Relaxed structures from a DFT study of an adlayer of CH3 on Si-terminated C49-TiSi2(021) (axes a < c < b)

They can include metastable forms and reference structures, such as a clean host or a free molecule. Learned potentials proposed many of the starting structures, and made any amorphous part.

A slab (CH3Si60Ti30), relaxed in rev-vdW-DF2 with the first 50 atoms held:
94
Lattice="11.7086 0 0 -1.6479 11.592 0 0 0 25" pbc="T T F"
Si 1.822 2.099 6
Si 10.859 4.418 6
Si 8.188 6.736 6
Si 5.517 9.055 6
Si 2.845 11.373 6
Si 8.806 2.053 6.371
Si 6.135 4.371 6.371
Si 3.464 6.689 6.371
Si 0.793 9.008 6.371
Si 9.83 11.326 6.371
Ti 7.108 0.096 7.026
Ti 4.437 2.414 7.026
Ti 1.766 4.732 7.026
Ti -0.906 7.051 7.026
Ti 8.132 9.369 7.026
Ti 11.299 2.226 7.299
Ti 8.627 4.544 7.299
Ti 5.956 6.863 7.299
Ti 3.285 9.181 7.299
Ti 0.614 11.499 7.299
Si 9.6 0.269 7.954
Si 6.929 2.587 7.954
Si 4.258 4.906 7.954
Si 1.586 7.224 7.954
Si -1.085 9.543 7.954
Si 4.876 0.222 8.325
Si 2.205 2.541 8.325
Si -0.466 4.859 8.325
Si 8.571 7.177 8.325
Si 5.9 9.496 8.325
Si 0.732 0.844 9.162
Si 9.77 3.162 9.162
Si 7.098 5.481 9.162
Si 4.427 7.799 9.162
Si 1.756 10.117 9.162
Si 7.717 0.797 9.533
Si 5.045 3.115 9.533
Si 2.374 5.434 9.533
Si -0.297 7.752 9.533
Si 8.74 10.07 9.533
Ti 3.347 1.158 10.188
Ti 0.676 3.477 10.188
Ti 9.713 5.795 10.188
Ti 7.042 8.114 10.188
Ti 4.371 10.432 10.188
Ti 10.209 0.97 10.46
Ti 7.538 3.289 10.46
Ti 4.866 5.607 10.46
Ti 2.195 7.926 10.46
Ti -0.476 10.244 10.46
Si 5.853 1.335 11.128
Si 3.179 3.663 11.132
Si 0.497 5.983 11.129
Si 9.537 8.29 11.134
Si 6.865 10.609 11.134
Si 1.113 1.283 11.482
Si 10.177 3.637 11.509
Si 7.509 5.957 11.513
Si 4.841 8.273 11.513
Si 2.168 10.587 11.508
Si 8.705 1.941 12.321
Si 6.037 4.259 12.324
Si 3.367 6.576 12.324
Si 0.696 8.891 12.321
Si 9.723 11.203 12.332
Si 3.95 1.815 12.805
Si 1.24 4.165 12.807
Si 10.282 6.457 12.812
Si 7.617 8.775 12.806
Si 4.946 11.089 12.812
Ti 11.233 2.169 13.324
Ti 8.573 4.485 13.331
Ti 5.904 6.802 13.34
Ti 3.234 9.12 13.33
Ti 0.567 11.427 13.324
Ti 6.46 2.041 13.612
Ti 3.789 4.366 13.613
Ti 1.112 6.683 13.612
Ti 10.15 8.997 13.612
Ti 7.48 11.315 13.612
Si 2.041 2.352 14.223
Si 4.798 0.107 14.369
Si -0.57 4.765 14.369
Si 8.48 7.083 14.368
Si 5.819 9.393 14.368
Si 8.892 2.142 14.636
Si 6.234 4.455 14.637
Si 3.536 6.802 14.635
Si 0.87 9.105 14.636
Si 9.914 11.422 14.649
H 3.49 4.023 15.703
C 2.755 3.173 15.796
H 3.293 2.413 16.381
H 1.925 3.596 16.382

A slab (CH3Si60Ti30), relaxed in rev-vdW-DF2 with the first 50 atoms held:
94
Lattice="11.7086 0 0 -1.6479 11.592 0 0 0 25" pbc="T T F"
Si 1.822 2.099 6
Si 10.859 4.418 6
Si 8.188 6.736 6
Si 5.517 9.055 6
Si 2.845 11.373 6
Si 8.806 2.053 6.371
Si 6.135 4.371 6.371
Si 3.464 6.689 6.371
Si 0.793 9.008 6.371
Si 9.83 11.326 6.371
Ti 7.108 0.096 7.026
Ti 4.437 2.414 7.026
Ti 1.766 4.732 7.026
Ti -0.906 7.051 7.026
Ti 8.132 9.369 7.026
Ti 11.299 2.226 7.299
Ti 8.627 4.544 7.299
Ti 5.956 6.863 7.299
Ti 3.285 9.181 7.299
Ti 0.614 11.499 7.299
Si 9.6 0.269 7.954
Si 6.929 2.587 7.954
Si 4.258 4.906 7.954
Si 1.586 7.224 7.954
Si -1.085 9.543 7.954
Si 4.876 0.222 8.325
Si 2.205 2.541 8.325
Si -0.466 4.859 8.325
Si 8.571 7.177 8.325
Si 5.9 9.496 8.325
Si 0.732 0.844 9.162
Si 9.77 3.162 9.162
Si 7.098 5.481 9.162
Si 4.427 7.799 9.162
Si 1.756 10.117 9.162
Si 7.717 0.797 9.533
Si 5.045 3.115 9.533
Si 2.374 5.434 9.533
Si -0.297 7.752 9.533
Si 8.74 10.07 9.533
Ti 3.347 1.158 10.188
Ti 0.676 3.477 10.188
Ti 9.713 5.795 10.188
Ti 7.042 8.114 10.188
Ti 4.371 10.432 10.188
Ti 10.209 0.97 10.46
Ti 7.538 3.289 10.46
Ti 4.866 5.607 10.46
Ti 2.195 7.926 10.46
Ti -0.476 10.244 10.46
Si 5.853 1.335 11.129
Si 3.179 3.663 11.132
Si 0.497 5.983 11.129
Si 9.537 8.29 11.134
Si 6.865 10.609 11.134
Si 1.113 1.283 11.482
Si 10.176 3.637 11.509
Si 7.509 5.957 11.513
Si 4.841 8.272 11.513
Si 2.168 10.587 11.509
Si 8.704 1.94 12.321
Si 6.037 4.259 12.324
Si 3.367 6.576 12.324
Si 0.696 8.891 12.321
Si 9.723 11.203 12.332
Si 3.948 1.814 12.807
Si 1.24 4.165 12.807
Si 10.282 6.457 12.812
Si 7.616 8.776 12.804
Si 4.946 11.088 12.812
Ti 11.234 2.169 13.324
Ti 8.573 4.485 13.331
Ti 5.904 6.802 13.34
Ti 3.234 9.119 13.331
Ti 0.566 11.427 13.324
Ti 6.459 2.041 13.612
Ti 3.789 4.366 13.613
Ti 1.111 6.682 13.612
Ti 10.15 8.998 13.612
Ti 7.48 11.316 13.612
Si 2.041 2.352 14.225
Si 4.797 0.106 14.369
Si -0.571 4.764 14.369
Si 8.479 7.084 14.367
Si 5.82 9.392 14.367
Si 8.891 2.142 14.636
Si 6.235 4.457 14.636
Si 3.535 6.8 14.636
Si 0.869 9.104 14.636
Si 9.914 11.423 14.648
H 3.488 4.016 15.709
C 2.751 3.169 15.802
H 3.287 2.408 16.387
H 1.923 3.595 16.388

A slab (C5H15Si60Ti30), relaxed in rev-vdW-DF2 with the first 50 atoms held:
110
Lattice="11.7086 0 0 -1.6479 11.592 0 0 0 25" pbc="T T F"
Si 1.822 2.099 6
Si 10.859 4.418 6
Si 8.188 6.736 6
Si 5.517 9.055 6
Si 2.845 11.373 6
Si 8.806 2.053 6.371
Si 6.135 4.371 6.371
Si 3.464 6.689 6.371
Si 0.793 9.008 6.371
Si 9.83 11.326 6.371
Ti 7.108 0.096 7.026
Ti 4.437 2.414 7.026
Ti 1.766 4.732 7.026
Ti -0.906 7.051 7.026
Ti 8.132 9.369 7.026
Ti 11.299 2.226 7.299
Ti 8.627 4.544 7.299
Ti 5.956 6.863 7.299
Ti 3.285 9.181 7.299
Ti 0.614 11.499 7.299
Si 9.6 0.269 7.954
Si 6.929 2.587 7.954
Si 4.258 4.906 7.954
Si 1.586 7.224 7.954
Si -1.085 9.543 7.954
Si 4.876 0.222 8.325
Si 2.205 2.541 8.325
Si -0.466 4.859 8.325
Si 8.571 7.177 8.325
Si 5.9 9.496 8.325
Si 0.732 0.844 9.162
Si 9.77 3.162 9.162
Si 7.098 5.481 9.162
Si 4.427 7.799 9.162
Si 1.756 10.117 9.162
Si 7.717 0.797 9.533
Si 5.045 3.115 9.533
Si 2.374 5.434 9.533
Si -0.297 7.752 9.533
Si 8.74 10.07 9.533
Ti 3.347 1.158 10.188
Ti 0.676 3.477 10.188
Ti 9.713 5.795 10.188
Ti 7.042 8.114 10.188
Ti 4.371 10.432 10.188
Ti 10.209 0.97 10.46
Ti 7.538 3.289 10.46
Ti 4.866 5.607 10.46
Ti 2.195 7.926 10.46
Ti -0.476 10.244 10.46
Si 5.85 1.345 11.117
Si 3.179 3.664 11.117
Si 0.507 5.982 11.117
Si 9.544 8.3 11.117
Si 6.873 10.619 11.117
Si 1.097 1.264 11.466
Si 10.134 3.583 11.466
Si 7.463 5.902 11.466
Si 4.792 8.22 11.466
Si 2.12 10.538 11.466
Si 8.675 1.899 12.32
Si 6.004 4.218 12.319
Si 3.332 6.536 12.319
Si 0.661 8.855 12.32
Si 9.698 11.173 12.319
Si 3.925 1.828 12.791
Si 1.254 4.146 12.791
Si 10.291 6.465 12.791
Si 7.62 8.783 12.791
Si 4.949 11.101 12.791
Ti 11.224 2.141 13.296
Ti 8.553 4.46 13.296
Ti 5.882 6.778 13.296
Ti 3.211 9.097 13.296
Ti 0.539 11.415 13.296
Ti 6.453 2.031 13.596
Ti 3.781 4.349 13.596
Ti 1.11 6.668 13.596
Ti 10.147 8.986 13.596
Ti 7.475 11.304 13.595
Si 4.665 0 14.217
Si 1.994 2.319 14.218
Si 11.031 4.637 14.217
Si 8.36 6.955 14.217
Si 5.689 9.273 14.217
Si 8.91 2.163 14.633
Si 6.239 4.481 14.633
Si 3.568 6.8 14.633
Si 0.895 9.119 14.633
Si 9.933 11.437 14.633
H 6.284 1.438 15.731
H 3.61 3.759 15.732
H 0.941 6.075 15.73
H 9.977 8.394 15.732
H 7.309 10.709 15.73
C 5.336 0.837 15.811
C 2.663 3.156 15.812
C -0.008 5.476 15.81
C 9.029 7.793 15.81
C 6.359 10.111 15.81
H 4.585 1.502 16.247
H 1.911 3.819 16.249
H -0.758 6.142 16.244
H 8.277 8.457 16.246
H 5.609 10.779 16.244
H 5.575 0.059 16.55
H 2.904 2.378 16.55
H 0.229 4.7 16.551
H 9.267 7.016 16.551
H 6.596 9.334 16.551

A slab (C5H15Si60Ti30), relaxed in rev-vdW-DF2 with the first 50 atoms held:
110
Lattice="11.7086 0 0 -1.6479 11.592 0 0 0 25" pbc="T T F"
Si 1.822 2.099 6
Si 10.859 4.418 6
Si 8.188 6.736 6
Si 5.517 9.055 6
Si 2.845 11.373 6
Si 8.806 2.053 6.371
Si 6.135 4.371 6.371
Si 3.464 6.689 6.371
Si 0.793 9.008 6.371
Si 9.83 11.326 6.371
Ti 7.108 0.096 7.026
Ti 4.437 2.414 7.026
Ti 1.766 4.732 7.026
Ti -0.906 7.051 7.026
Ti 8.132 9.369 7.026
Ti 11.299 2.226 7.299
Ti 8.627 4.544 7.299
Ti 5.956 6.863 7.299
Ti 3.285 9.181 7.299
Ti 0.614 11.499 7.299
Si 9.6 0.269 7.954
Si 6.929 2.587 7.954
Si 4.258 4.906 7.954
Si 1.586 7.224 7.954
Si -1.085 9.543 7.954
Si 4.876 0.222 8.325
Si 2.205 2.541 8.325
Si -0.466 4.859 8.325
Si 8.571 7.177 8.325
Si 5.9 9.496 8.325
Si 0.732 0.844 9.162
Si 9.77 3.162 9.162
Si 7.098 5.481 9.162
Si 4.427 7.799 9.162
Si 1.756 10.117 9.162
Si 7.717 0.797 9.533
Si 5.045 3.115 9.533
Si 2.374 5.434 9.533
Si -0.297 7.752 9.533
Si 8.74 10.07 9.533
Ti 3.347 1.158 10.188
Ti 0.676 3.477 10.188
Ti 9.713 5.795 10.188
Ti 7.042 8.114 10.188
Ti 4.371 10.432 10.188
Ti 10.209 0.97 10.46
Ti 7.538 3.289 10.46
Ti 4.866 5.607 10.46
Ti 2.195 7.926 10.46
Ti -0.476 10.244 10.46
Si 5.855 1.341 11.12
Si 3.181 3.663 11.116
Si 0.508 5.984 11.117
Si 9.541 8.303 11.12
Si 6.87 10.614 11.123
Si 1.103 1.27 11.467
Si 10.139 3.59 11.467
Si 7.468 5.901 11.466
Si 4.795 8.223 11.465
Si 2.12 10.542 11.466
Si 8.679 1.914 12.313
Si 6.007 4.217 12.32
Si 3.333 6.538 12.318
Si 0.658 8.858 12.319
Si 9.711 11.18 12.313
Si 3.935 1.827 12.79
Si 1.261 4.151 12.793
Si 10.294 6.472 12.79
Si 7.606 8.79 12.83
Si 4.96 11.085 12.83
Ti 11.235 2.153 13.293
Ti 8.558 4.463 13.302
Ti 5.88 6.767 13.278
Ti 3.2 9.092 13.278
Ti 0.543 11.419 13.302
Ti 7.494 11.332 13.548
Ti 6.451 2.034 13.599
Ti 3.782 4.356 13.596
Ti 1.111 6.674 13.595
Ti 10.144 8.991 13.599
Si 2.023 2.32 14.214
Si -0.66 4.648 14.216
Si 8.365 6.954 14.222
Si 3.036 11.579 14.221
Si 5.675 9.239 14.261
Si 8.914 2.143 14.63
Si 6.243 4.485 14.633
Si 3.579 6.821 14.626
Si 0.89 9.128 14.633
Si 9.905 11.445 14.63
H 5.855 1.83 15.705
H 3.384 4.054 15.704
H 0.901 6.192 15.712
H 10.032 8.359 15.707
C 5.438 0.787 15.798
C 2.746 3.13 15.797
C 0.036 5.476 15.802
C 9.05 7.815 15.799
C 5.97 9.576 16.129
H 6.241 0.168 16.21
H 8.332 8.534 16.203
H 3.362 2.407 16.342
H -0.755 6.027 16.322
H 1.92 3.444 16.448
H 6.676 10.391 16.355
H 0.413 4.695 16.476
H 4.651 0.894 16.559
H 9.252 7.053 16.567
H 6.338 8.648 16.591
H 5.001 9.804 16.594

A slab (C5H15Si60Ti30), relaxed in rev-vdW-DF2 with the first 50 atoms held:
110
Lattice="11.7086 0 0 -1.6479 11.592 0 0 0 25" pbc="T T F"
Si 1.822 2.099 6
Si 10.859 4.418 6
Si 8.188 6.736 6
Si 5.517 9.055 6
Si 2.845 11.373 6
Si 8.806 2.053 6.371
Si 6.135 4.371 6.371
Si 3.464 6.689 6.371
Si 0.793 9.008 6.371
Si 9.83 11.326 6.371
Ti 7.108 0.096 7.026
Ti 4.437 2.414 7.026
Ti 1.766 4.732 7.026
Ti -0.906 7.051 7.026
Ti 8.132 9.369 7.026
Ti 11.299 2.226 7.299
Ti 8.627 4.544 7.299
Ti 5.956 6.863 7.299
Ti 3.285 9.181 7.299
Ti 0.614 11.499 7.299
Si 9.6 0.269 7.954
Si 6.929 2.587 7.954
Si 4.258 4.906 7.954
Si 1.586 7.224 7.954
Si -1.085 9.543 7.954
Si 4.876 0.222 8.325
Si 2.205 2.541 8.325
Si -0.466 4.859 8.325
Si 8.571 7.177 8.325
Si 5.9 9.496 8.325
Si 0.732 0.844 9.162
Si 9.77 3.162 9.162
Si 7.098 5.481 9.162
Si 4.427 7.799 9.162
Si 1.756 10.117 9.162
Si 7.717 0.797 9.533
Si 5.045 3.115 9.533
Si 2.374 5.434 9.533
Si -0.297 7.752 9.533
Si 8.74 10.07 9.533
Ti 3.347 1.158 10.188
Ti 0.676 3.477 10.188
Ti 9.713 5.795 10.188
Ti 7.042 8.114 10.188
Ti 4.371 10.432 10.188
Ti 10.209 0.97 10.46
Ti 7.538 3.289 10.46
Ti 4.866 5.607 10.46
Ti 2.195 7.926 10.46
Ti -0.476 10.244 10.46
Si 5.85 1.345 11.117
Si 3.178 3.664 11.117
Si 0.507 5.982 11.117
Si 9.544 8.301 11.117
Si 6.873 10.619 11.116
Si 1.097 1.264 11.466
Si 10.134 3.583 11.466
Si 7.463 5.901 11.466
Si 4.792 8.22 11.466
Si 2.12 10.538 11.466
Si 8.674 1.899 12.32
Si 6.003 4.217 12.319
Si 3.332 6.535 12.32
Si 0.66 8.854 12.319
Si 9.698 11.172 12.319
Si 3.925 1.828 12.791
Si 1.254 4.146 12.792
Si 10.291 6.465 12.791
Si 7.619 8.783 12.792
Si 4.948 11.101 12.792
Ti 11.224 2.141 13.295
Ti 8.553 4.459 13.295
Ti 5.881 6.778 13.295
Ti 3.21 9.096 13.295
Ti 0.538 11.415 13.295
Ti 6.452 2.031 13.596
Ti 3.781 4.349 13.597
Ti 1.11 6.668 13.596
Ti 10.147 8.986 13.597
Ti 7.476 11.305 13.596
Si 4.664 -0.001 14.216
Si 1.993 2.318 14.217
Si 11.03 4.636 14.217
Si 8.359 6.955 14.217
Si 5.687 9.273 14.217
Si 8.911 2.163 14.633
Si 6.239 4.481 14.633
Si 3.568 6.8 14.633
Si 0.897 9.118 14.633
Si 9.933 11.437 14.633
H 6.288 1.43 15.727
H 3.617 3.751 15.727
H 0.946 6.068 15.726
H 9.983 8.387 15.727
H 7.311 10.706 15.726
C 5.335 0.838 15.809
C 2.664 3.158 15.808
C -0.007 5.475 15.809
C 9.03 7.794 15.809
C 6.358 10.112 15.809
H 4.59 1.51 16.242
H 1.918 3.829 16.242
H -0.753 6.147 16.242
H 8.284 8.464 16.242
H 5.612 10.784 16.242
H 5.567 0.062 16.552
H 2.899 2.382 16.552
H 0.226 4.699 16.552
H 9.264 7.017 16.552
H 6.593 9.337 16.552

A slab (C5H15Si60Ti30), relaxed in rev-vdW-DF2 with the first 50 atoms held:
110
Lattice="11.7086 0 0 -1.6479 11.592 0 0 0 25" pbc="T T F"
Si 1.822 2.099 6
Si 10.859 4.418 6
Si 8.188 6.736 6
Si 5.517 9.055 6
Si 2.845 11.373 6
Si 8.806 2.053 6.371
Si 6.135 4.371 6.371
Si 3.464 6.689 6.371
Si 0.793 9.008 6.371
Si 9.83 11.326 6.371
Ti 7.108 0.096 7.026
Ti 4.437 2.414 7.026
Ti 1.766 4.732 7.026
Ti -0.906 7.051 7.026
Ti 8.132 9.369 7.026
Ti 11.299 2.226 7.299
Ti 8.627 4.544 7.299
Ti 5.956 6.863 7.299
Ti 3.285 9.181 7.299
Ti 0.614 11.499 7.299
Si 9.6 0.269 7.954
Si 6.929 2.587 7.954
Si 4.258 4.906 7.954
Si 1.586 7.224 7.954
Si -1.085 9.543 7.954
Si 4.876 0.222 8.325
Si 2.205 2.541 8.325
Si -0.466 4.859 8.325
Si 8.571 7.177 8.325
Si 5.9 9.496 8.325
Si 0.732 0.844 9.162
Si 9.77 3.162 9.162
Si 7.098 5.481 9.162
Si 4.427 7.799 9.162
Si 1.756 10.117 9.162
Si 7.717 0.797 9.533
Si 5.045 3.115 9.533
Si 2.374 5.434 9.533
Si -0.297 7.752 9.533
Si 8.74 10.07 9.533
Ti 3.347 1.158 10.188
Ti 0.676 3.477 10.188
Ti 9.713 5.795 10.188
Ti 7.042 8.114 10.188
Ti 4.371 10.432 10.188
Ti 10.209 0.97 10.46
Ti 7.538 3.289 10.46
Ti 4.866 5.607 10.46
Ti 2.195 7.926 10.46
Ti -0.476 10.244 10.46
Si 5.852 1.347 11.12
Si 3.171 3.665 11.125
Si 0.502 5.975 11.12
Si 9.55 8.296 11.121
Si 6.879 10.622 11.115
Si 1.098 1.274 11.479
Si 10.165 3.619 11.492
Si 7.472 5.901 11.473
Si 4.796 8.222 11.472
Si 2.119 10.542 11.469
Si 8.688 1.909 12.313
Si 6.012 4.22 12.324
Si 3.336 6.54 12.322
Si 0.657 8.862 12.321
Si 9.71 11.195 12.34
Si 3.92 1.839 12.801
Si 1.229 4.149 12.792
Si 10.303 6.438 12.798
Si 7.629 8.778 12.797
Si 4.955 11.1 12.804
Ti 11.218 2.165 13.291
Ti 8.574 4.449 13.311
Ti 5.886 6.774 13.305
Ti 3.208 9.102 13.3
Ti 0.544 11.422 13.286
Ti 6.457 2.033 13.606
Ti 3.776 4.354 13.609
Ti 1.101 6.676 13.604
Ti 10.128 9.017 13.593
Ti 7.503 11.29 13.592
Si 4.671 0.008 14.213
Si 1.981 2.324 14.233
Si 8.406 6.942 14.215
Si 5.71 9.269 14.22
Si -0.577 4.729 14.352
Si 8.92 2.133 14.626
Si 6.228 4.484 14.634
Si 3.537 6.803 14.635
Si 0.871 9.119 14.637
Si 9.902 11.401 14.762
H 6.24 1.513 15.73
H 3.513 3.889 15.745
H 9.69 8.696 15.704
H 7.242 10.869 15.682
C 5.339 0.842 15.808
C 2.595 3.241 15.808
C 9.181 7.693 15.796
C 6.446 10.076 15.796
H 1.785 3.888 16.174
H 9.933 6.996 16.194
H 4.554 1.443 16.282
H 6.93 9.301 16.407
H 5.655 10.55 16.39
H 5.656 0.061 16.515
C 0.111 0.176 16.627
H 2.848 2.506 16.588
H 8.403 7.864 16.555
H 1.165 0.012 16.898
H -0.164 1.217 16.855
H 9.545 11.097 17.237

A slab (C7H21Si60Ti30), relaxed in rev-vdW-DF2 with the first 50 atoms held:
118
Lattice="11.7086 0 0 -1.6479 11.592 0 0 0 25" pbc="T T F"
Si 1.822 2.099 6
Si 10.859 4.418 6
Si 8.188 6.736 6
Si 5.517 9.055 6
Si 2.845 11.373 6
Si 8.806 2.053 6.371
Si 6.135 4.371 6.371
Si 3.464 6.689 6.371
Si 0.793 9.008 6.371
Si 9.83 11.326 6.371
Ti 7.108 0.096 7.026
Ti 4.437 2.414 7.026
Ti 1.766 4.732 7.026
Ti -0.906 7.051 7.026
Ti 8.132 9.369 7.026
Ti 11.299 2.226 7.299
Ti 8.627 4.544 7.299
Ti 5.956 6.863 7.299
Ti 3.285 9.181 7.299
Ti 0.614 11.499 7.299
Si 9.6 0.269 7.954
Si 6.929 2.587 7.954
Si 4.258 4.906 7.954
Si 1.586 7.224 7.954
Si -1.085 9.543 7.954
Si 4.876 0.222 8.325
Si 2.205 2.541 8.325
Si -0.466 4.859 8.325
Si 8.571 7.177 8.325
Si 5.9 9.496 8.325
Si 0.732 0.844 9.162
Si 9.77 3.162 9.162
Si 7.098 5.481 9.162
Si 4.427 7.799 9.162
Si 1.756 10.117 9.162
Si 7.717 0.797 9.533
Si 5.045 3.115 9.533
Si 2.374 5.434 9.533
Si -0.297 7.752 9.533
Si 8.74 10.07 9.533
Ti 3.347 1.158 10.188
Ti 0.676 3.477 10.188
Ti 9.713 5.795 10.188
Ti 7.042 8.114 10.188
Ti 4.371 10.432 10.188
Ti 10.209 0.97 10.46
Ti 7.538 3.289 10.46
Ti 4.866 5.607 10.46
Ti 2.195 7.926 10.46
Ti -0.476 10.244 10.46
Si 5.848 1.344 11.12
Si 3.177 3.662 11.12
Si 0.509 5.983 11.116
Si 9.55 8.305 11.111
Si 6.875 10.62 11.115
Si 1.094 1.265 11.475
Si 10.133 3.58 11.467
Si 7.461 5.899 11.47
Si 4.788 8.218 11.466
Si 2.12 10.536 11.474
Si 8.672 1.888 12.321
Si 5.999 4.212 12.326
Si 3.322 6.531 12.32
Si 0.667 8.858 12.334
Si 9.701 11.179 12.335
Si 3.918 1.82 12.795
Si 1.253 4.143 12.8
Si 10.288 6.466 12.793
Si 7.621 8.78 12.788
Si 4.946 11.1 12.794
Ti 11.221 2.14 13.282
Ti 8.551 4.449 13.298
Ti 5.871 6.775 13.297
Ti 3.209 9.094 13.278
Ti 0.538 11.414 13.261
Ti 6.452 2.023 13.608
Ti 3.774 4.349 13.608
Ti 1.084 6.695 13.593
Ti 10.153 8.994 13.587
Ti 7.506 11.282 13.595
Si 1.974 2.296 14.228
Si 11.032 4.636 14.207
Si 8.358 6.954 14.207
Si 5.686 9.272 14.205
Si 3.002 11.566 14.225
Si 8.929 2.135 14.633
Si 6.235 4.478 14.639
Si 3.533 6.819 14.633
Si 0.831 9.104 14.763
Si 9.923 11.377 14.764
H 6.27 1.454 15.731
H 3.632 3.751 15.716
H 0.893 6.122 15.723
H 9.973 8.418 15.676
H 7.34 10.674 15.694
C 5.335 0.833 15.808
C 2.678 3.159 15.801
C -0.019 5.468 15.808
C 9.031 7.804 15.787
C 6.369 10.108 15.791
H 1.936 3.832 16.241
H 8.279 8.46 16.234
H 5.642 10.802 16.222
H 4.576 1.479 16.258
H -0.798 6.081 16.27
H 5.596 0.054 16.54
H 2.922 2.389 16.549
H 0.27 4.688 16.527
H 9.302 7.038 16.528
H 6.593 9.334 16.54
C 0.065 0.147 16.643
C 1.194 9.378 16.633
H 1.08 0.5 16.877
H 11.051 0.921 16.947
H 2.182 8.958 16.878
H 1.188 10.448 16.887
H 0.432 8.871 17.247
H 9.934 10.823 17.226

A slab (C7H21Si60Ti30), relaxed in rev-vdW-DF2 with the first 50 atoms held:
118
Lattice="11.7086 0 0 -1.6479 11.592 0 0 0 25" pbc="T T F"
Si 1.822 2.099 6
Si 10.859 4.418 6
Si 8.188 6.736 6
Si 5.517 9.055 6
Si 2.845 11.373 6
Si 8.806 2.053 6.371
Si 6.135 4.371 6.371
Si 3.464 6.689 6.371
Si 0.793 9.008 6.371
Si 9.83 11.326 6.371
Ti 7.108 0.096 7.026
Ti 4.437 2.414 7.026
Ti 1.766 4.732 7.026
Ti -0.906 7.051 7.026
Ti 8.132 9.369 7.026
Ti 11.299 2.226 7.299
Ti 8.627 4.544 7.299
Ti 5.956 6.863 7.299
Ti 3.285 9.181 7.299
Ti 0.614 11.499 7.299
Si 9.6 0.269 7.954
Si 6.929 2.587 7.954
Si 4.258 4.906 7.954
Si 1.586 7.224 7.954
Si -1.085 9.543 7.954
Si 4.876 0.222 8.325
Si 2.205 2.541 8.325
Si -0.466 4.859 8.325
Si 8.571 7.177 8.325
Si 5.9 9.496 8.325
Si 0.732 0.844 9.162
Si 9.77 3.162 9.162
Si 7.098 5.481 9.162
Si 4.427 7.799 9.162
Si 1.756 10.117 9.162
Si 7.717 0.797 9.533
Si 5.045 3.115 9.533
Si 2.374 5.434 9.533
Si -0.297 7.752 9.533
Si 8.74 10.07 9.533
Ti 3.347 1.158 10.188
Ti 0.676 3.477 10.188
Ti 9.713 5.795 10.188
Ti 7.042 8.114 10.188
Ti 4.371 10.432 10.188
Ti 10.209 0.97 10.46
Ti 7.538 3.289 10.46
Ti 4.866 5.607 10.46
Ti 2.195 7.926 10.46
Ti -0.476 10.244 10.46
Si 5.855 1.346 11.114
Si 3.18 3.667 11.114
Si 0.505 5.984 11.118
Si 9.543 8.298 11.127
Si 6.877 10.616 11.118
Si 1.099 1.266 11.467
Si 10.138 3.584 11.477
Si 7.462 5.899 11.464
Si 4.793 8.223 11.477
Si 2.122 10.54 11.467
Si 8.681 1.904 12.33
Si 5.995 4.209 12.317
Si 3.334 6.544 12.33
Si 0.666 8.851 12.319
Si 9.692 11.179 12.319
Si 3.934 1.835 12.802
Si 1.247 4.149 12.788
Si 10.285 6.459 12.835
Si 7.619 8.773 12.835
Si 4.956 11.092 12.788
Ti 11.232 2.138 13.283
Ti 8.54 4.452 13.268
Ti 5.877 6.764 13.268
Ti 3.207 9.103 13.283
Ti 0.544 11.419 13.299
Ti 6.473 2.023 13.591
Ti 3.764 4.375 13.591
Ti 1.131 6.653 13.597
Ti 10.162 9.01 13.569
Ti 7.451 11.33 13.597
Si 4.69 0.004 14.201
Si 2.015 2.325 14.202
Si 11.019 4.608 14.237
Si 8.348 6.92 14.234
Si 5.683 9.239 14.237
Si 6.24 4.492 14.63
Si 0.895 9.101 14.637
Si 9.907 11.44 14.637
Si 8.875 2.129 14.749
Si 3.53 6.768 14.749
H 6.133 1.661 15.691
H 3.45 3.989 15.691
H 1.021 6.024 15.663
H 6.843 11.132 15.664
C 5.425 0.788 15.791
C 2.688 3.163 15.791
C 0.031 5.493 15.787
C 6.457 10.078 15.787
C 8.688 7.313 16.083
H -0.671 6.227 16.194
H 7.283 9.486 16.195
H 9.401 8.134 16.274
H 5.986 0.033 16.353
H 4.614 1.163 16.428
H 3.175 2.414 16.428
H 1.86 3.611 16.354
C 9.156 2.466 16.62
H 0.249 4.747 16.566
H 9.069 6.402 16.567
C 3.824 7.095 16.62
H 7.732 7.56 16.567
H 5.688 10.188 16.566
H 10.198 2.242 16.895
H 8.936 3.519 16.855
H 4.896 7.017 16.857
H 3.463 8.098 16.893
H 8.489 1.828 17.223
H 3.279 6.349 17.223
